Relaxed crystal structures

C5H5NBrCl (P-1), relaxed in r2SCAN+D4:
{"group": "P-1", "cell": {"a": 4.845, "b": 7.809, "c": 9.103, "alpha": 83.09, "beta": 76.1, "gamma": 87.1}, "sites": [["C", "2i", 0.0149, 0.4493, 0.2971], ["C", "2i", 0.0171, 0.8743, 0.7882], ["C", "2i", 0.1403, 0.5724, 0.8088], ["C", "2i", 0.1508, 0.3085, 0.3577], ["C", "2i", 0.1532, 0.7358, 0.8526], ["H", "2i", 0.0344, 0.5758, 0.3301], ["H", "2i", 0.0192, 1.0051, 0.815], ["H", "2i", 0.2423, 0.0455, 0.3518], ["H", "2i", 0.2505, 0.4631, 0.8558], ["H", "2i", 0.2781, 0.3127, 0.4403], ["N", "2i", 0.1289, 0.1532, 0.3137], ["Br", "2i", 0.4754, 0.8026, 0.3425], ["Cl", "2i", 0.3249, 0.7677, 0.992]]}

C7H12N2Cl2 (Cmcm), relaxed in r2SCAN+D4:
{"group": "Cmcm", "cell": {"a": 11.798, "b": 11.505, "c": 7.095}, "sites": [["C", "4c", 0, 0.8545, 0.25], ["Cl", "4c", 0, 0.0013, 0.25], ["Cl", "4c", 0, 0.2685, 0.25], ["N", "8g", 0.0918, 0.7864, 0.25], ["C", "8g", 0.0576, 0.6714, 0.25], ["C", "8g", 0.2083, 0.8251, 0.25], ["C", "8g", 0.1395, 0.5748, 0.25], ["H", "8g", 0.2094, 0.9191, 0.25], ["H", "16h", 0.2531, 0.7927, 0.3731], ["H", "8g", 0.0952, 0.4915, 0.25], ["H", "16h", 0.1942, 0.5786, 0.3743]]}

C7H12N2Cl2 (Cmcm), relaxed in HSE06+D3:
{"group": "Cmcm", "cell": {"a": 11.842, "b": 11.464, "c": 7.152}, "sites": [["C", "4c", 0, 0.8523, 0.25], ["Cl", "4c", 0, 0.999, 0.25], ["Cl", "4c", 0, 0.268, 0.25], ["N", "8g", 0.091, 0.7843, 0.25], ["C", "8g", 0.0572, 0.6691, 0.25], ["C", "8g", 0.2066, 0.8234, 0.25], ["C", "8g", 0.1386, 0.5721, 0.25], ["H", "8g", 0.2075, 0.9178, 0.25], ["H", "16h", 0.2514, 0.7912, 0.3721], ["H", "8g", 0.0943, 0.4886, 0.25], ["H", "16h", 0.1928, 0.5759, 0.3733]]}

C7H12N2Cl2 (C2/m), relaxed in r2SCAN+D4:
{"group": "C2/m", "cell": {"a": 11.486, "b": 11.895, "c": 7.087, "beta": 104.96}, "sites": [["C", "4i", 0.8485, 0, 0.2479], ["Cl", "4i", -0.0054, 0, 0.2456], ["Cl", "4i", 0.2595, 0, 0.2336], ["N", "8j", 0.781, 0.0911, 0.2486], ["C", "8j", 0.665, 0.0573, 0.2444], ["C", "8j", 0.8251, 0.2047, 0.2431], ["C", "8j", 0.569, 0.1364, 0.2597], ["H", "8j", 0.9081, 0.2146, 0.3576], ["H", "8j", 0.7595, 0.2656, 0.2657], ["H", "8j", 0.8437, 0.2202, 0.1023], ["H", "8j", 0.4817, 0.0941, 0.2236], ["H", "8j", 0.5859, 0.1665, 0.41], ["H", "8j", 0.5642, 0.2091, 0.1641]]}

C5H10N2Cl2 (Pbcn), relaxed in r2SCAN+D4:
{"group": "Pbcn", "cell": {"a": 11.228, "b": 10.054, "c": 7.236}, "sites": [["C", "4c", 0, 0.8479, 0.25], ["Cl", "4c", 0, 0.0167, 0.25], ["Cl", "4c", 0, 0.3135, 0.25], ["N", "8d", 0.093, 0.7767, 0.3006], ["C", "8d", 0.0643, 0.634, 0.2863], ["C", "8d", 0.1961, 0.8213, 0.403], ["H", "8d", 0.0711, 0.5899, 0.4233], ["H", "8d", 0.1261, 0.5857, 0.1916], ["H", "8d", 0.2017, 0.9292, 0.3969], ["H", "8d", 0.1862, 0.7893, 0.5465], ["H", "8d", 0.2774, 0.7802, 0.3435]]}
